Relaxed structures: C2/m Al2O3(100) on Pnma CsPbBr3(010)

4 cells of Al2O3(100) on 1 of CsPbBr3(010), with [02-1] along [001]; the film is strained by +4.9% and −2.1% in the plane and −1.2% along its normal. The learned potential PET-MAD placed the film on the substrate, for up to three pairs of terminations. DFT then relaxed up to 6 Å on each side of the interface, with the rest of the substrate held and the rest of the film rigid, and the same atoms of each slab alone.

The interface (64 Al, 24 Br, 8 Cs, 96 O and 8 Pb atoms), relaxed in r2SCAN+rVV10:
200
Lattice="7.9385 0 0 0 8.429 0 0 0 57.6" pbc="T T F"
Br 0.334 0.029 6.857
Br 3.622 4.257 6.862
Cs 7.91 3.66 7.144
Cs 4.011 7.874 7.144
Br 5.485 1.664 9.464
Br 6.424 5.88 9.466
Pb 3.96 4.213 9.785
Pb 0.011 8.424 9.781
Br 1.503 2.573 10.254
Br 2.468 6.785 10.254
Cs 3.791 0.582 12.816
Br 4.482 4.184 12.816
Cs 0.179 4.796 12.816
Br 7.426 8.398 12.816
Br 1.507 2.561 15.347
Br 2.463 6.776 15.347
Pb 0 0 15.755
Pb 3.969 4.215 15.755
Br 5.476 1.653 16.163
Br 6.432 5.868 16.163
Br 0.513 0.031 18.694
Cs 7.76 3.633 18.694
Br 3.457 4.245 18.694
Cs 4.148 7.847 18.694
Br 5.476 1.653 21.225
Br 6.432 5.868 21.225
Pb 0 0 21.634
Pb 3.969 4.215 21.634
Br 1.507 2.561 22.042
Br 2.463 6.776 22.042
Br 7.684 0.119 24.617
Br 4.16 4.219 24.623
Cs 7.899 4.546 24.637
Cs 3.915 0.35 24.663
Br 1.841 2.318 26.932
Br 1.971 6.499 27.034
Br 5.849 6.492 27.066
Br 5.893 2.238 27.285
Pb 7.898 0.11 27.517
Pb 3.901 4.346 27.52
O 1.999 0.011 29.978
O 5.742 0.281 30.016
O 3.978 2.113 29.995
O 7.737 2.405 30.032
O 5.971 4.233 29.984
O 1.777 4.505 30.006
O 0.027 6.333 29.99
O 3.752 6.613 30.026
Al 3.87 0.151 30.226
Al 5.856 2.254 30.157
Al 7.84 4.364 30.224
Al 1.887 6.47 30.203
Al 0.91 1.211 30.812
Al 2.886 3.305 30.809
Al 4.878 5.426 30.808
Al 6.857 7.519 30.807
O 7.868 0.136 31.805
O 1.913 2.246 31.818
O 3.893 4.356 31.805
O 5.883 6.459 31.815
O 3.835 0.16 32.039
O 5.823 2.269 32.01
O 7.811 4.379 32.038
O 1.854 6.483 32.034
Al 4.862 1.196 33.001
Al 6.837 3.291 33
Al 0.89 5.406 33.017
Al 2.871 7.508 33.017
O 5.955 0.019 33.743
Al 7.797 0.231 33.675
O 7.937 2.124 33.745
Al 1.842 2.338 33.681
O 1.987 4.231 33.75
Al 3.83 4.442 33.675
O 3.971 6.337 33.75
Al 5.813 6.553 33.68
O 1.793 0.255 33.86
O 3.781 2.364 33.857
O 5.764 4.466 33.856
O 7.748 6.579 33.86
O 7.903 0.109 35.595
O 1.949 2.216 35.595
O 3.933 4.324 35.595
O 5.918 6.431 35.595
O 3.751 0.323 35.727
O 5.735 2.43 35.727
O 7.72 4.537 35.727
O 1.766 6.644 35.727
Al 1.9 0.112 35.769
Al 3.885 2.219 35.769
Al 5.869 4.327 35.769
Al 7.854 6.434 35.769
Al 6.834 1.26 36.49
Al 0.88 3.368 36.49
Al 2.865 5.475 36.49
Al 4.849 7.582 36.49
O 5.884 0.167 37.476
O 7.869 2.274 37.476
O 1.915 4.381 37.476
O 3.899 6.488 37.476
O 1.811 0.215 37.617
O 3.796 2.322 37.617
O 5.781 4.43 37.617
O 7.765 6.537 37.617
Al 2.845 1.23 38.603
Al 4.829 3.337 38.603
Al 6.814 5.444 38.603
Al 0.86 7.551 38.603
Al 5.794 0.266 39.324
Al 7.778 2.373 39.324
Al 1.824 4.48 39.324
Al 3.809 6.588 39.324
O 3.944 0.058 39.364
O 5.928 2.165 39.364
O 7.913 4.272 39.364
O 1.959 6.379 39.364
O 7.732 0.276 39.497
O 1.778 2.384 39.497
O 3.763 4.491 39.497
O 5.747 6.598 39.497
O 5.902 0.126 41.23
O 7.887 2.234 41.23
O 1.933 4.341 41.23
O 3.917 6.448 41.23
Al 7.838 0.129 41.403
O 1.75 0.34 41.361
Al 1.884 2.236 41.403
O 3.735 2.447 41.361
Al 3.869 4.344 41.403
O 5.719 4.554 41.361
Al 5.853 6.451 41.403
O 7.704 6.661 41.361
Al 4.833 1.277 42.124
Al 6.818 3.385 42.124
Al 0.864 5.492 42.124
Al 2.849 7.599 42.124
O 3.883 0.183 43.11
O 5.868 2.291 43.11
O 7.853 4.398 43.11
O 1.899 6.505 43.11
O 7.749 0.232 43.251
O 1.795 2.34 43.251
O 3.78 4.447 43.251
O 5.764 6.554 43.251
Al 0.844 1.247 44.237
Al 2.829 3.354 44.237
Al 4.813 5.461 44.237
Al 6.798 7.568 44.237
O 1.943 0.075 44.998
Al 3.793 0.283 44.958
O 3.928 2.182 44.998
Al 5.777 2.39 44.958
O 5.912 4.289 44.998
Al 7.762 4.497 44.958
O 7.897 6.396 44.998
Al 1.808 6.605 44.958
O 5.731 0.293 45.131
O 7.716 2.401 45.131
O 1.762 4.508 45.131
O 3.747 6.615 45.131
O 3.898 0.148 46.859
O 5.883 2.256 46.859
O 7.868 4.363 46.859
O 1.914 6.47 46.859
O 7.67 0.389 46.967
O 1.717 2.496 46.967
O 3.701 4.603 46.967
O 5.686 6.711 46.967
Al 5.829 0.17 47.062
Al 7.814 2.277 47.062
Al 1.86 4.384 47.062
Al 3.845 6.491 47.062
Al 2.817 1.323 47.694
Al 4.802 3.43 47.694
Al 6.786 5.537 47.694
Al 0.833 7.644 47.694
O 1.852 0.242 48.664
O 3.837 2.349 48.664
O 5.822 4.456 48.664
O 7.806 6.564 48.664
O 5.763 0.263 48.934
O 7.748 2.37 48.934
O 1.794 4.477 48.934
O 3.779 6.584 48.934
Al 6.767 1.307 49.951
Al 0.813 3.414 49.951
Al 2.798 5.521 49.951
Al 4.783 7.628 49.951
Al 1.82 0.251 50.476
Al 3.804 2.358 50.476
Al 5.789 4.466 50.476
Al 7.774 6.573 50.476
O 7.896 0.101 50.713
O 3.674 0.408 50.739
O 1.942 2.208 50.713
O 5.659 2.516 50.739
O 3.926 4.315 50.713
O 7.644 4.623 50.739
O 5.911 6.423 50.713
O 1.69 6.73 50.739

The strained slab of C2/m Al2O3(100) alone (64 Al and 96 O atoms), relaxed in r2SCAN+rVV10:
160
Lattice="7.9385 0 0 0 8.429 0 0 0 34.56" pbc="T T F"
O 5.729 0.294 6.934
O 3.998 2.102 6.908
O 7.713 2.401 6.934
O 5.982 4.21 6.908
O 1.759 4.509 6.934
O 0.028 6.317 6.908
O 3.744 6.616 6.934
O 2.013 8.424 6.908
Al 3.867 0.147 7.166
Al 5.852 2.254 7.166
Al 7.837 4.361 7.166
Al 1.883 6.468 7.166
Al 0.903 1.199 7.694
Al 2.888 3.306 7.694
Al 4.873 5.414 7.694
Al 6.857 7.521 7.694
O 7.862 0.136 8.71
O 1.908 2.243 8.71
O 3.893 4.35 8.71
O 5.877 6.457 8.71
O 3.837 0.157 8.977
O 5.822 2.264 8.977
O 7.806 4.372 8.977
O 1.853 6.479 8.977
Al 4.857 1.184 9.949
Al 6.842 3.291 9.949
Al 0.888 5.398 9.949
Al 2.873 7.505 9.949
Al 7.797 0.225 10.584
Al 1.843 2.332 10.584
Al 3.828 4.439 10.584
Al 5.812 6.546 10.584
O 5.957 0.009 10.669
O 0.003 2.116 10.669
O 1.988 4.223 10.669
O 3.972 6.331 10.669
O 1.79 0.253 10.779
O 3.774 2.361 10.779
O 5.759 4.468 10.779
O 7.744 6.575 10.779
O 7.898 0.108 12.512
O 1.944 2.215 12.512
O 3.929 4.322 12.512
O 5.913 6.43 12.512
O 3.746 0.321 12.643
O 5.73 2.428 12.643
O 7.715 4.536 12.643
O 1.761 6.643 12.643
Al 1.895 0.111 12.686
Al 3.88 2.218 12.686
Al 5.864 4.325 12.686
Al 7.849 6.433 12.686
Al 6.829 1.259 13.407
Al 0.875 3.366 13.407
Al 2.86 5.473 13.407
Al 4.844 7.581 13.407
O 5.879 0.165 14.393
O 7.864 2.272 14.393
O 1.91 4.38 14.393
O 3.894 6.487 14.393
O 1.806 0.214 14.533
O 3.791 2.321 14.533
O 5.776 4.428 14.533
O 7.76 6.536 14.533
Al 2.84 1.228 15.52
Al 4.824 3.336 15.52
Al 6.809 5.443 15.52
Al 0.855 7.55 15.52
Al 5.789 0.265 16.241
Al 7.773 2.372 16.241
Al 1.819 4.479 16.241
Al 3.804 6.586 16.241
O 3.939 0.056 16.281
O 5.923 2.163 16.281
O 7.908 4.271 16.281
O 1.954 6.378 16.281
O 7.727 0.275 16.414
O 1.773 2.382 16.414
O 3.758 4.489 16.414
O 5.742 6.597 16.414
O 5.897 0.125 18.146
O 7.882 2.232 18.146
O 1.928 4.34 18.146
O 3.912 6.447 18.146
Al 7.833 0.128 18.32
O 1.745 0.338 18.278
Al 1.879 2.235 18.32
O 3.729 2.446 18.278
Al 3.864 4.342 18.32
O 5.714 4.553 18.278
Al 5.848 6.45 18.32
O 7.699 6.66 18.278
Al 4.828 1.276 19.041
Al 6.813 3.383 19.041
Al 0.859 5.49 19.041
Al 2.844 7.598 19.041
O 3.878 0.182 20.027
O 5.863 2.289 20.027
O 7.848 4.397 20.027
O 1.894 6.504 20.027
O 7.744 0.231 20.167
O 1.79 2.338 20.167
O 3.775 4.446 20.167
O 5.76 6.553 20.167
Al 0.839 1.245 21.154
Al 2.824 3.353 21.154
Al 4.808 5.46 21.154
Al 6.793 7.567 21.154
O 1.938 0.073 21.915
Al 3.788 0.282 21.875
O 3.923 2.18 21.915
Al 5.772 2.389 21.875
O 5.907 4.288 21.915
Al 7.757 4.496 21.875
O 7.892 6.395 21.915
Al 1.803 6.603 21.875
O 5.726 0.292 22.048
O 7.711 2.399 22.048
O 1.757 4.506 22.048
O 3.742 6.614 22.048
O 3.893 0.147 23.776
O 5.878 2.254 23.776
O 7.863 4.361 23.776
O 1.909 6.469 23.776
O 7.665 0.388 23.883
O 1.712 2.495 23.883
O 3.696 4.602 23.883
O 5.681 6.709 23.883
Al 5.824 0.168 23.978
Al 7.809 2.276 23.978
Al 1.855 4.383 23.978
Al 3.84 6.49 23.978
Al 2.812 1.321 24.611
Al 4.797 3.429 24.611
Al 6.781 5.536 24.611
Al 0.828 7.643 24.611
O 1.847 0.241 25.581
O 3.832 2.348 25.581
O 5.816 4.455 25.581
O 7.801 6.562 25.581
O 5.758 0.261 25.851
O 7.743 2.369 25.851
O 1.789 4.476 25.851
O 3.774 6.583 25.851
Al 6.762 1.305 26.868
Al 0.808 3.413 26.868
Al 2.793 5.52 26.868
Al 4.778 7.627 26.868
Al 1.815 0.25 27.393
Al 3.799 2.357 27.393
Al 5.784 4.464 27.393
Al 7.769 6.572 27.393
O 7.891 0.1 27.629
O 1.937 2.207 27.629
O 3.921 4.314 27.629
O 5.906 6.421 27.629
O 3.669 0.407 27.656
O 5.654 2.514 27.656
O 7.638 4.622 27.656
O 1.685 6.729 27.656

The interface (64 Al, 24 Br, 8 Cs, 96 O and 8 Pb atoms), relaxed in r2SCAN+rVV10:
200
Lattice="7.9385 0 0 0 8.429 0 0 0 57.6" pbc="T T F"
Br 1.505 2.503 6.655
Br 2.477 6.724 6.655
Pb 3.928 4.142 6.877
Pb 0.044 8.354 6.878
Br 5.606 1.722 7.436
Br 6.309 5.936 7.443
Br 0.515 0.004 9.703
Br 3.457 4.221 9.708
Cs 7.768 3.653 9.754
Cs 4.153 7.87 9.753
Br 5.476 1.653 12.3
Br 6.432 5.868 12.3
Pb 0 0 12.708
Pb 3.969 4.215 12.708
Br 1.507 2.561 13.117
Br 2.463 6.776 13.117
Cs 3.791 0.582 15.647
Br 4.482 4.184 15.647
Cs 0.179 4.796 15.647
Br 7.426 8.398 15.647
Br 1.507 2.561 18.178
Br 2.463 6.776 18.178
Pb 0 0 18.587
Pb 3.969 4.215 18.587
Br 5.476 1.653 18.995
Br 6.432 5.868 18.995
Br 0.513 0.031 21.526
Cs 7.76 3.633 21.526
Br 3.457 4.245 21.526
Cs 4.148 7.847 21.526
Br 5.476 1.618 24.137
Br 6.437 5.833 24.149
Pb 3.95 4.188 24.499
Pb 0.024 8.404 24.497
Br 1.487 2.55 24.761
Br 2.488 6.767 24.765
Cs 3.971 0.384 27.318
Cs 0.07 4.623 27.317
Br 4.108 4.202 27.468
Br 7.786 8.425 27.467
O 1.835 0.242 30.18
O 0.075 2.075 30.154
O 3.786 2.305 30.184
O 2.026 4.149 30.152
O 5.81 4.46 30.206
O 4.042 6.289 30.152
O 7.756 6.52 30.183
O 5.988 8.358 30.175
Al 7.878 0.088 30.302
Al 3.917 4.303 30.304
Al 1.924 2.195 30.437
Al 5.893 6.409 30.44
Al 4.915 1.137 30.996
Al 6.906 3.249 30.985
Al 0.949 5.351 30.991
Al 2.933 7.465 30.979
O 3.932 0.073 31.997
O 5.925 2.183 31.983
O 7.914 4.285 31.997
O 1.956 6.399 31.981
O 7.855 0.095 32.171
O 1.896 2.205 32.233
O 3.88 4.31 32.172
O 5.864 6.421 32.236
Al 0.921 1.114 33.182
Al 2.926 3.242 33.183
Al 4.889 5.328 33.181
Al 6.896 7.458 33.182
Al 3.868 0.168 33.856
O 4.016 2.064 33.924
Al 5.858 2.271 33.854
O 5.993 4.164 33.923
Al 7.838 4.383 33.855
O 0.048 6.279 33.923
Al 1.889 6.486 33.853
O 2.023 8.379 33.926
O 5.811 0.196 34.034
O 7.788 2.292 34.036
O 1.842 4.409 34.035
O 3.818 6.507 34.036
O 3.977 0.044 35.772
O 5.961 2.152 35.772
O 0.007 4.259 35.772
O 1.992 6.366 35.772
Al 5.913 0.047 35.946
O 7.763 0.258 35.903
Al 7.897 2.155 35.946
O 1.809 2.365 35.903
Al 1.943 4.262 35.946
O 3.794 4.472 35.903
Al 3.928 6.369 35.946
O 5.779 6.579 35.903
Al 2.908 1.195 36.667
Al 4.893 3.303 36.667
Al 6.877 5.41 36.667
Al 0.923 7.517 36.667
O 1.958 0.102 37.653
O 3.943 2.209 37.653
O 5.927 4.316 37.653
O 7.912 6.423 37.653
O 5.824 0.15 37.793
O 7.809 2.258 37.793
O 1.855 4.365 37.793
O 3.839 6.472 37.793
Al 6.857 1.165 38.78
Al 0.903 3.272 38.78
Al 2.888 5.379 38.78
Al 4.873 7.486 38.78
Al 1.868 0.201 39.501
O 2.002 2.1 39.541
Al 3.852 2.308 39.501
O 3.987 4.207 39.541
Al 5.837 4.415 39.501
O 5.972 6.314 39.541
Al 7.822 6.523 39.501
O 0.018 8.422 39.541
O 3.806 0.211 39.673
O 5.791 2.319 39.673
O 7.775 4.426 39.673
O 1.821 6.533 39.673
O 1.976 0.062 41.406
O 3.961 2.169 41.406
O 5.945 4.276 41.406
O 7.93 6.383 41.406
O 5.762 0.275 41.538
O 7.747 2.382 41.538
O 1.793 4.489 41.538
O 3.778 6.596 41.538
Al 3.912 0.064 41.58
Al 5.896 2.171 41.58
Al 7.881 4.279 41.58
Al 1.927 6.386 41.58
Al 0.907 1.212 42.301
Al 2.892 3.32 42.301
Al 4.876 5.427 42.301
Al 6.861 7.534 42.301
O 7.896 0.119 43.287
O 1.942 2.226 43.287
O 3.926 4.333 43.287
O 5.911 6.441 43.287
O 3.823 0.168 43.427
O 5.808 2.275 43.427
O 7.792 4.382 43.427
O 1.839 6.489 43.427
Al 4.857 1.182 44.414
Al 6.841 3.289 44.414
Al 0.887 5.396 44.414
Al 2.872 7.503 44.414
Al 7.805 0.218 45.135
Al 1.851 2.325 45.135
Al 3.836 4.433 45.135
Al 5.821 6.54 45.135
O 5.956 0.01 45.175
O 0.002 2.117 45.175
O 1.986 4.224 45.175
O 3.971 6.332 45.175
O 1.805 0.229 45.308
O 3.79 2.336 45.308
O 5.774 4.443 45.308
O 7.759 6.55 45.308
O 7.911 0.083 47.036
O 1.957 2.191 47.036
O 3.942 4.298 47.036
O 5.926 6.405 47.036
O 3.745 0.324 47.143
O 5.729 2.431 47.143
O 7.714 4.539 47.143
O 1.76 6.646 47.143
Al 1.903 0.105 47.238
Al 3.888 2.212 47.238
Al 5.872 4.319 47.238
Al 7.857 6.426 47.238
Al 6.83 1.258 47.871
Al 0.876 3.365 47.871
Al 2.86 5.472 47.871
Al 4.845 7.58 47.871
O 5.865 0.177 48.841
O 7.849 2.284 48.841
O 1.895 4.392 48.841
O 3.88 6.499 48.841
O 1.837 0.198 49.111
O 3.822 2.305 49.111
O 5.807 4.412 49.111
O 7.791 6.519 49.111
Al 2.841 1.242 50.128
Al 4.826 3.349 50.128
Al 6.811 5.456 50.128
Al 0.857 7.564 50.128
Al 5.832 0.186 50.653
Al 7.817 2.294 50.653
Al 1.863 4.401 50.653
Al 3.848 6.508 50.653
O 3.97 0.036 50.889
O 7.687 0.344 50.916
O 5.954 2.143 50.889
O 1.733 2.451 50.916
O 0 4.25 50.889
O 3.718 4.558 50.916
O 1.985 6.358 50.889
O 5.702 6.665 50.916
